Relaxed structures: amorphous In35Sn30Al20Ga15 oxide

A learned potential made each cell by melting and quenching, and DFT then relaxed it at 0 K.

A cell of the glass, with its volume free (Al7Ga6In13O61Sn11), relaxed in r2SCAN+rVV10:
98
Lattice="10.6134 0 0 0 10.6134 0 0 0 10.6134" pbc="T T T"
O 10.468 2.967 0.077
Sn 1.672 4.195 0.053
Al 9.673 1.236 0.392
O 2.956 10.354 0.401
In 6.611 1.532 0.551
Ga 5.597 7.646 0.787
Sn 1.068 9.704 0.922
O 0.354 5.657 0.965
In 5.317 4.501 1.206
O 4.9 2.331 1.362
O 4.01 7.087 1.42
In 9.158 4.12 1.453
O 9.662 10.137 1.464
O 6.982 10.356 1.466
In 3.085 1.522 1.627
Al 8.238 8.918 1.58
O 8.753 2.027 1.759
O 2.164 3.59 1.87
O 7.313 4.913 2.002
O 6.635 8.066 2.284
O 1.264 0.795 2.417
O 9.107 7.446 2.501
O 1.338 8.396 2.459
O 4.082 9.807 2.773
Sn 0.242 6.594 2.939
Sn 3.263 7.989 2.974
O 4.753 4.984 3.077
Sn 5.999 10.129 3.199
In 9.405 0.762 3.349
O 10.098 4.709 3.328
O 2.186 6.174 3.339
In 7.292 6.377 3.435
Sn 3.002 4.311 3.538
O 3.223 2.343 3.849
O 7.988 9.966 3.839
O 5.974 1.431 3.855
Ga 1.599 1.206 4.281
O 8.693 2.524 4.55
O 0.175 0.009 4.741
Al 9.891 3.782 4.844
Al 7.016 2.376 4.939
O 5.846 6.778 4.947
O 0.826 2.806 5.002
O 3.306 7.913 5.035
O 5.677 9.379 5.026
O 0.351 6.848 5.058
O 8.226 5.5 5.201
O 5.954 3.704 5.345
O 2.897 0.433 5.359
In 4.471 1.862 5.519
O 2.642 4.792 5.506
Ga 2.108 6.591 5.635
In 7.482 9.818 5.89
Al 4.888 8.12 5.953
O 9.029 8.42 6.179
O 6.468 1.312 6.327
Sn 6.344 5.403 6.322
Ga 10.244 9.875 6.356
O 10.279 4.493 6.497
Sn 9.51 6.491 6.506
O 8.988 0.524 6.847
Sn 1.618 3.585 6.832
Ga 2.679 9.98 6.758
O 3.437 2.767 7.17
O 1.108 9.119 7.182
O 4.302 9.332 7.225
O 5.444 7.119 7.352
O 2.349 6.637 7.45
O 7.801 6.102 7.755
O 0.61 2.113 7.854
O 7.029 9.734 7.916
O 7.881 3.179 8
O 5.451 4.624 8.016
Sn 7.438 1.122 8.11
O 10.416 6.978 8.216
O 2.709 0.343 8.354
Al 1.407 7.845 8.509
In 9.81 3.557 8.652
O 1.149 4.532 8.737
In 4.068 6.331 8.793
In 6.991 7.928 8.817
Al 1.528 1.322 9.134
In 4.429 2.959 9.061
Ga 7.089 4.727 9.128
O 5.46 1.065 9.209
O 3.055 8.117 9.304
Sn 4.111 9.877 9.306
O 8.3 1.179 9.9
O 8.766 4.957 10.014
O 2.573 2.381 10.093
O 6.004 6.297 10.107
O 5.626 8.964 10.136
O 0.422 0.474 10.169
O 3.621 4.787 10.202
In 9.782 6.828 10.222
O 0.673 8.291 10.166
O 6.292 3.482 10.257
O 8.226 8.126 10.554

A cell of the glass, with its volume free (Al8Ga5In13O61Sn11), relaxed in r2SCAN+rVV10:
98
Lattice="10.6843 0 0 0 10.6843 0 0 0 10.6843" pbc="T T T"
O 10.628 2.511 0.101
Sn 3.812 4.082 0.056
O 7.664 7.502 0.146
In 3.841 0.251 0.274
O 6.041 0.637 0.253
O 5.787 3.771 0.511
O 8.767 5.209 0.633
Ga 9.055 3.45 0.731
O 4.745 8.985 0.957
O 2.141 1.018 1.201
Ga 0.61 7.24 1.325
O 9.888 10.514 1.272
O 3.977 5.756 1.391
O 2.22 8.105 1.417
Al 8.232 6.615 1.55
Sn 0.288 1.403 1.774
O 7.301 9.663 1.906
O 3.132 3.379 1.97
O 9.614 7.59 2.174
O 0.936 5.67 2.295
O 4.233 0.533 2.4
O 9.524 2.712 2.367
In 5.863 4.585 2.42
In 6.313 0.717 2.564
Al 2.902 1.73 2.767
O 7.146 6.129 2.81
In 3.636 8.845 2.79
O 6.765 2.723 2.904
Sn 9.057 9.445 2.884
Sn 2.807 5.171 3.003
O 1.143 1.559 3.527
O 8.631 0.614 3.835
O 9.203 4.788 3.777
O 5.176 7.969 3.837
Al 0.166 5.327 3.871
O 4.552 4.921 4.017
O 0.084 9.601 4.006
Sn 8.352 2.932 4.088
O 2.783 6.949 4.197
O 3.577 1.993 4.413
O 1.544 4.334 4.39
O 8.12 8.45 4.407
O 2.911 9.799 4.465
O 5.739 0.023 4.625
In 8.184 6.342 4.785
Al 4.016 0.396 5.036
Sn 10.326 0.641 5.013
Ga 4.506 6.558 4.998
O 0.033 6.725 4.992
In 1.442 8.391 5.162
Sn 6.312 8.889 5.203
O 9.642 2.493 5.523
In 2.21 2.838 5.728
O 7.061 3.308 5.665
O 6.325 6.7 5.69
O 1.161 1.096 6.164
O 8.769 5.208 6.441
O 4.547 8.407 6.603
O 3.801 0.512 6.74
O 9.719 10.302 6.724
O 4.3 5.716 6.789
In 10.63 5.719 6.924
In 5.655 4.005 7.035
O 7.157 8.749 7.032
O 1.578 9.332 7.114
O 1.313 4.067 7.204
O 3.744 3.161 7.318
In 8.53 3.197 7.327
Al 0.597 0.343 7.698
O 1.62 6.623 7.683
Sn 5.811 7.15 7.69
Al 8.701 9.232 7.707
Ga 3.485 9.498 7.73
Ga 2.836 5.167 8.02
O 9.615 7.681 7.978
Al 3.649 1.562 8.234
O 9.965 1.757 8.241
O 6.68 2.737 8.384
O 6.878 5.635 8.358
O 1.865 1.464 8.596
O 9.779 4.435 8.746
Sn 0.838 8.187 8.81
Sn 0.685 3.095 8.965
O 4.177 10.676 8.999
O 0.104 10.052 9.155
O 2.737 8.521 9.281
O 7.994 9.882 9.259
O 4.121 5.628 9.375
In 8.68 6.197 9.378
O 5.472 8.164 9.351
O 4.315 2.33 9.813
O 2.056 4.298 9.753
In 9.273 0.636 9.995
Al 6.256 2.326 10.111
O 0.088 7.041 10.276
O 8.003 2.218 10.597
In 3.827 7.378 10.599
Sn 6.611 9.253 10.651

A cell of the glass, with its volume free (Al7Ga6In13O61Sn11), relaxed in r2SCAN+rVV10:
98
Lattice="10.6283 0 0 0 10.6283 0 0 0 10.6283" pbc="T T T"
Al 1.11 5.575 0.08
O 0.017 7.041 0.059
Sn 6.632 9.072 0.483
O 7.43 0.322 0.58
O 5.419 7.483 0.631
O 2.652 4.665 0.669
In 6.805 5.799 0.665
O 1.225 1.752 0.753
O 10.11 9.905 0.752
Ga 9.05 3.916 1.18
O 7.963 7.732 1.236
Ga 9.772 8.133 1.234
O 0.16 4.511 1.269
O 2.693 7.222 1.322
O 3.603 10.286 1.404
O 5.129 4.515 1.568
Ga 3.778 5.81 1.902
O 8.972 2.224 1.971
In 10.498 0.735 2.212
O 8.061 5.071 2.228
In 1.68 3.494 2.256
Al 4.587 0.68 2.446
Sn 7.472 0.984 2.547
O 5.795 2.013 2.485
O 6.059 9.951 2.497
O 3.362 2.138 2.711
In 3.284 8.693 2.738
O 10.191 7.797 3.091
O 1.439 10.192 3.124
Al 4.766 3.391 3.242
O 4.562 7.038 3.194
O 3.187 4.645 3.352
O 8.884 10.544 3.52
O 0.783 2.146 3.684
In 9.02 6.119 3.685
O 3.963 -0.001 3.996
O 0.266 4.978 3.996
Ga 2.329 1.057 4.066
O 5.872 4.522 4.098
O 7.162 7.13 4.197
Ga 0.587 8.881 4.181
Al 5.65 6.23 4.294
O 2.239 7.958 4.487
In 6.652 9.026 4.557
In 2.05 5.714 4.732
O 8.439 2.336 4.817
O 6.687 0.47 4.905
O 4.79 2.338 4.975
In 10.336 3.315 5.245
O 8.491 5.058 5.402
Al 4.961 0.505 5.509
O 10.594 9.928 5.511
Sn 8.761 0.437 5.606
In 6.935 3.512 5.617
O 4.787 6.542 5.815
O 2.441 1.169 5.948
O 4.956 9.332 5.873
O 2.276 3.953 5.993
O 8.026 9.292 6.298
Sn 3.466 8.101 6.398
O 10.171 1.589 6.605
O 2.107 6.556 6.62
Sn 3.773 2.831 6.679
O 5.394 4.105 6.922
O 0.018 4.61 6.916
Sn 0.979 0.221 7.09
O 4.794 1.141 7.256
Sn 8.923 5.485 7.321
O 2.086 9.191 7.327
O 7.303 6.763 7.547
O 7.958 3.797 7.617
Sn 5.482 5.954 7.699
O 9.749 7.255 7.741
Sn 1.78 4.975 7.823
Al 8.285 8.339 7.773
O 4.374 7.563 8.132
O 7.572 1.125 8.318
O 10.224 9.836 8.276
O 3.246 3.726 8.434
O 1.528 1.251 8.805
In 0.715 8.126 8.885
Sn 5.699 0.918 9.071
Al 7.874 2.958 9.161
O 2.043 6.434 9.289
O 0.688 4.313 9.412
O 7.833 8.931 9.355
O 5.406 5.461 9.606
In 8.964 0.107 9.681
Ga 0.535 2.541 9.738
O 9.395 2.179 9.822
O 6.217 2.726 9.765
O 5.195 9.779 9.811
O 2.146 9.196 10.023
In 3.721 7.814 10.074
O 4.026 1.623 10.167
In 4.396 3.724 10.281
O 8.172 4.453 10.254
Sn 2.529 0.41 10.479

A cell of the glass, with its volume free (Al8Ga5In13O63Sn12), relaxed in r2SCAN+rVV10:
101
Lattice="10.8326 0 0 0 10.8326 0 0 0 10.8326" pbc="T T T"
In 9.301 0.751 0.045
O 0.764 9.281 0.158
O 3.127 10.784 0.167
Sn 5.064 0.255 0.283
O 2.137 4.94 0.371
O 10.417 6.697 0.432
Al 3.514 5.973 0.722
O 6.703 10.142 0.697
In 1.753 2.911 0.946
O 5.394 1.994 1.101
O 3.18 7.623 1.242
O 0.181 1.563 1.255
Sn 10.053 8.538 1.263
O 8.289 2.076 1.391
Al 6.932 3.232 1.371
In 9.863 4.852 1.525
In 2.226 9.46 1.605
In 6.864 6.557 1.715
O 7.84 4.778 1.791
O 9.254 10.407 1.912
O 4.522 5.726 2.171
O 2.958 1.561 2.321
O 8.514 7.829 2.341
O 5.879 8.205 2.378
Al 4.249 7.671 2.754
O 0.626 8.714 2.769
Sn 9.674 1.462 2.858
Ga 4.798 1.992 2.913
In 7.28 9.826 2.88
O 6.085 3.411 2.96
O 1.895 3.847 3.035
O 10.621 5.817 3.211
O 3.539 9.27 3.188
O 10.075 3.377 3.295
O 5.519 0.344 3.43
O 8.101 0.782 3.943
O 0.382 0.568 4.037
In 3.578 5.043 4.049
Sn 2.043 1.897 4.112
Al 0.537 4.454 4.148
O 7.288 6.037 4.181
In 9.194 6.901 4.208
Al 6.726 4.369 4.289
O 4.236 7.076 4.436
Ga 0.307 9.531 4.368
O 3.955 2.769 4.503
Ga 4.495 10.108 4.533
O 9.417 8.95 4.696
O 2.936 0.314 5.041
O 1.803 5.571 5.039
O 6.659 9.188 5.011
O 5.3 4.844 5.33
Al 7.432 1.454 5.414
O 0.986 3.076 5.365
O 7.214 3.156 5.426
In 5.97 7.123 5.594
O 1.321 8.641 5.743
O 10.134 5.924 5.892
O 5.802 1.128 6.264
Sn 5.027 3.087 6.334
Sn 8.289 9.405 6.335
O 4.299 9.351 6.373
O 8.49 0.687 6.551
Sn 1.139 6.568 6.606
O 8.021 7.368 6.637
Sn 2.35 10.144 6.679
O 1.136 0.922 7.128
O 3.323 3.476 7.174
O 10.021 9.739 7.3
Sn 1.448 3.024 7.39
Al 9.157 6.235 7.361
Ga 10.066 0.843 7.564
O 5.536 6.77 7.645
Sn 5.314 10.59 7.723
O 10.294 2.722 7.753
O 3.501 0.563 7.949
O 0.931 4.89 7.873
O 7.057 9.639 7.947
O 6.023 3.606 7.985
O 2.339 6.969 8.161
O 10.502 7.062 8.24
O 8.503 4.975 8.388
O 1.927 9.47 8.557
Sn 4.079 7.533 8.729
Al 9.384 3.541 9.018
In 6.394 5.404 9.128
In 10.732 8.97 9.072
Ga 6.629 2.504 9.308
O 10.713 0.43 9.363
Sn 1.966 0.501 9.395
O 5.747 0.917 9.354
O 8.415 2.067 9.361
O 4.905 9.215 9.393
O 1.972 2.447 9.643
In 0.736 5.712 9.792
In 7.081 8.817 9.901
O 4.429 6.109 10.054
O 9.049 9.279 10.338
O 10.325 4.055 10.436
O 7.086 6.874 10.453
O 6.548 3.838 10.561

A cell of the glass, with its volume free (Al7Ga6In13O61Sn11), relaxed in r2SCAN+rVV10:
98
Lattice="10.6006 0 0 0 10.6006 0 0 0 10.6006" pbc="T T T"
O 4.108 2.84 0.059
O 8.879 1.561 0.334
O 5.702 0.062 0.506
In 0.937 0.792 0.637
In 0.853 7.342 0.61
O 3.012 0.275 1.124
O 6.806 7.035 1.143
O 8.174 4.286 1.196
Ga 8.438 6.118 1.183
O 3.107 5.284 1.337
Sn 4.905 6.2 1.281
O 4.593 8.289 1.297
Sn 6.611 9.019 1.422
In 4.835 1.755 1.645
O 1.335 2.837 1.764
O 9.683 7.389 1.78
O 2.038 8.21 2.118
Ga 8.524 1.328 2.194
O 10.32 0.426 2.393
O 6.795 2.153 2.408
O 7.778 10.222 2.55
O 0.86 5.903 2.729
Sn 3.159 9.738 2.776
Sn 2.216 4.397 2.985
O 3.876 3.108 3.062
O 5.665 5.615 3.126
In 7.247 3.961 3.205
O 8.263 5.753 3.163
O 4.795 0.215 3.257
Ga 0.66 1.816 3.317
O 6.151 8.435 3.441
O 9.423 2.548 3.522
Al 9.875 6.583 3.551
O 2.083 0.62 3.74
Al 1.918 7.317 3.659
In 9.55 9.548 3.829
Al 7.094 6.958 3.892
O 2.947 5.961 4.133
O 8.6 7.805 4.293
O 1.244 3.248 4.422
O 0.409 7.855 4.389
O 2.865 8.74 4.483
Sn 6.298 10.205 4.518
In 3.7 1.984 4.773
O 10.165 5.501 5.011
O 8.115 10.596 5.135
O 5.769 1.499 5.292
Sn 9.858 3.588 5.291
O 7.696 3.812 5.316
In 4.604 5.7 5.267
O 10.574 10.586 5.384
O 6.556 6.359 5.478
Ga 1.756 10.016 5.48
O 3.764 3.861 5.839
O 5.44 9.392 6.131
O 2.864 0.758 6.195
In 0.027 7.16 6.426
O 9.114 2.198 6.65
Sn 6.952 2.34 6.692
Al 9.135 10.536 6.657
O 0.721 3.307 6.891
Ga 2.289 4.22 6.86
O 1.509 8.725 6.865
Ga 7.455 5.649 6.955
O 4.377 6.842 7.049
O 9.107 8.766 7.112
O 1.613 5.904 7.189
Al 5.565 8.103 7.34
O 9.249 5.765 7.429
In 4.322 0.165 7.479
O 6.481 4.192 7.598
O 7.618 0.593 7.678
O 5.265 1.947 7.946
O 6.94 7.202 7.96
O 10.327 0.252 8.097
Sn 10.451 2.215 8.268
O 3.197 4.191 8.551
In 3.122 6.366 8.619
O 5.195 9.22 8.683
Sn 1.099 9.334 8.691
O 10.545 7.545 8.934
Sn 8.528 7.977 8.891
O 2.722 10.53 8.88
Al 10.049 5.491 9.044
Sn 5.154 3.647 9.133
O 9.47 3.717 9.206
In 7.167 0.597 9.676
O 1.179 2.157 9.711
O 2.496 7.905 9.786
O 6.794 2.721 9.91
O 4.976 5.604 9.941
O 8.679 6.217 9.941
O 0.907 5.412 10.094
O 7.818 9.245 10.266
In 3.873 9.496 10.283
Al 8.357 3.214 10.487
In 2.202 3.793 10.535
O 0.48 9.525 10.571

A cell of the glass, with its volume free (Al8Ga5In13O61Sn11), relaxed in r2SCAN+rVV10:
98
Lattice="10.6478 0 0 0 10.6478 0 0 0 10.6478" pbc="T T T"
Ga 5.025 1.582 0.03
O 6.703 0.803 0.133
Al 9.117 6.108 0.107
Sn 2.246 2.974 0.175
Al 9.58 2.947 0.308
In 9.468 9.189 0.5
O 3.306 1.114 0.753
O 2.2 8.025 0.835
O 4.14 5.763 0.886
O 8.002 7.628 0.875
O 0.48 2.883 1.105
Sn 2.06 10.105 1.073
O 5.55 8.339 1.264
O 8.441 2.603 1.602
Al 7.307 1.224 1.808
O 5.531 2.243 1.847
Sn 3.793 7.549 1.813
O 2.921 3.619 1.933
O 9.53 5.715 1.871
O 8.499 10.441 1.907
Sn 4.85 4.2 2.039
O 6.688 4.906 1.966
O 0.214 8.749 2.065
O 1.076 0.599 2.457
O 3.46 9.604 2.507
In 7.113 8.917 2.686
Sn 8.394 4.242 2.867
O 1.637 6.094 2.979
In 4.329 0.89 3.059
Sn 10.564 7.046 3.088
In 1.211 2.568 3.256
O 6.515 0.399 3.355
O 8.943 8.283 3.638
In 10.278 10.201 3.551
O 4 7.2 3.711
O 10.131 3.668 3.856
O 4.483 4.63 4.023
O 3.077 2.184 4.095
O 7.363 2.944 4.089
O 7.897 5.536 4.413
Sn 2.778 5.633 4.51
O 6.608 8.11 4.536
In 3.265 8.858 4.829
O 1.056 9.102 4.796
O 9.142 0.678 4.882
Al 8.29 7.207 4.929
O 4.118 0.065 4.966
O 10.104 6.622 5.038
In 6.253 4.45 5.128
O 1.009 1.324 5.307
Sn 7.221 1.284 5.262
Al 2.802 1.189 5.608
O 1.66 4.474 5.709
In 10.155 4.67 5.708
O 2.747 7.035 5.928
O 5.811 2.585 6.049
Al 6.512 8.785 6.148
Al 10.131 1.404 6.247
O 8.04 7.934 6.557
Ga 0.975 9.443 6.606
O 6.716 10.465 6.561
O 6.109 5.835 6.654
O 4.84 8.572 6.717
O 2.654 10.19 6.863
O 8.373 1.73 7.05
O 3.264 2.177 7.004
O 10.528 3.013 7.134
O 8.677 4.85 7.242
In 4.278 6.596 7.222
O 10.542 0.098 7.42
In 1.893 3.607 7.692
O 0.621 7.999 7.668
Sn 4.98 2.842 7.847
O 3.948 4.582 7.86
Ga 8.81 3.223 8.205
Ga 7.052 5.32 8.202
In 9.294 7.889 8.175
Sn 4.173 9.852 8.204
O 6.814 3.469 8.591
In 7.339 0.347 8.686
O 5.143 0.973 8.698
O 3.388 6.922 9.04
O 5.95 9.104 9.023
Ga 0.22 0.804 9.1
O 1.594 2.009 9.181
O 7.989 6.61 9.237
O 8.691 9.572 9.238
O 5.628 5.931 9.421
In 1.625 7.792 9.503
O 9.338 1.852 9.55
O 2.88 9.631 9.634
O 2.118 4.64 9.675
Al 3.875 5.285 9.709
O 4.355 3.258 10.053
O 9.194 4.429 10.11
O 10.318 7.299 10.141
Sn 6.417 7.601 10.236
O 0.499 10.221 10.424
